Relaxed point defects in Sc4HfN5 (Immm)

Each is one defect in a periodic cell, named by the atoms that it adds and removes. Nearby atoms may have rearranged, and its site needn't be the most stable one. Unless it was free, the lattice is the bulk crystal's, which may come from another functional.

One interstitial Se atom (Hf7N35Sc28Se), relaxed in r2SCAN with the lattice free:
71
Lattice="-3.2419 -9.0364 -0.0207 -4.806 2.2573 8.0272 -4.903 2.2551 -8.0849" pbc="T T T"
N -6.518 -2.243 -6.473
Sc -6.466 -4.503 -6.393
Sc -6.481 0.075 -6.365
N -5.758 2.265 -6.189
Sc -8.1 -2.256 -4.852
Sc -7.693 -6.765 -4.795
N -8.033 -4.451 -4.781
Sc -4.853 -2.273 -4.81
N -4.808 -0.074 -4.774
Se -6.492 2.261 -3.298
Sc -6.455 -4.497 -3.208
Sc -9.695 -4.308 -3.249
N -6.477 -2.298 -3.201
N -3.252 -2.281 -3.187
N -9.73 -2.221 -3.228
Sc -6.472 -0.209 -3.233
Sc -3.229 -0.034 -3.222
N -6.377 -6.779 -3.128
Sc -4.847 -6.773 -1.605
N -11.336 -4.502 -1.553
Sc -8.101 -2.257 -1.603
Sc -4.869 -2.304 -1.628
N -8.13 -0.014 -1.561
N -4.909 -0.028 -1.597
N -1.631 -0.011 -1.552
Sc -7.977 -6.748 -1.509
N -8.07 -4.503 -1.549
N -4.845 -4.526 -1.532
Sc -8.237 2.249 -1.497
Hf -3.375 -0.052 -0.083
Hf -3.277 -9.013 -0.036
N -6.485 -6.754 0.007
N -3.236 -6.785 0.036
Hf -9.715 -4.515 -0.009
Hf -6.46 -4.514 0.03
Hf -3.239 -4.511 0.039
N -6.489 -2.273 0.016
N -3.296 -2.292 -0.007
N -9.706 -2.249 0.001
Hf -9.739 -0.017 0.008
Hf -6.53 -0.002 -0.005
N -9.753 2.27 0.011
N -6.481 2.259 0.021
N -2.109 -0.009 1.441
N -4.945 -0.015 1.549
Sc -8.107 -6.76 1.629
N -11.135 -4.51 1.575
N -8.056 -4.521 1.574
N -4.849 -4.542 1.592
Sc -8.075 -2.265 1.65
Sc -4.884 -2.288 1.644
N -8.093 -0.004 1.566
Sc -4.834 -6.853 1.693
Sc -8.034 2.243 1.662
N -6.473 -6.764 3.229
Sc -9.569 -4.519 3.248
Sc -6.439 -4.514 3.244
N -9.656 -2.259 3.221
N -6.464 -2.269 3.227
N -3.251 -2.271 3.235
Sc -6.509 -0.016 3.247
Sc -3.511 -0.012 3.152
N -6.437 2.25 3.239
N -8.034 -4.519 4.839
Sc -8.045 -2.268 4.824
Sc -4.826 -2.26 4.849
Sc -4.822 2.253 4.818
N -4.881 -0.003 4.854
Sc -6.447 -4.5 6.441
Sc -6.468 -0.017 6.414
N -6.439 -2.262 6.509
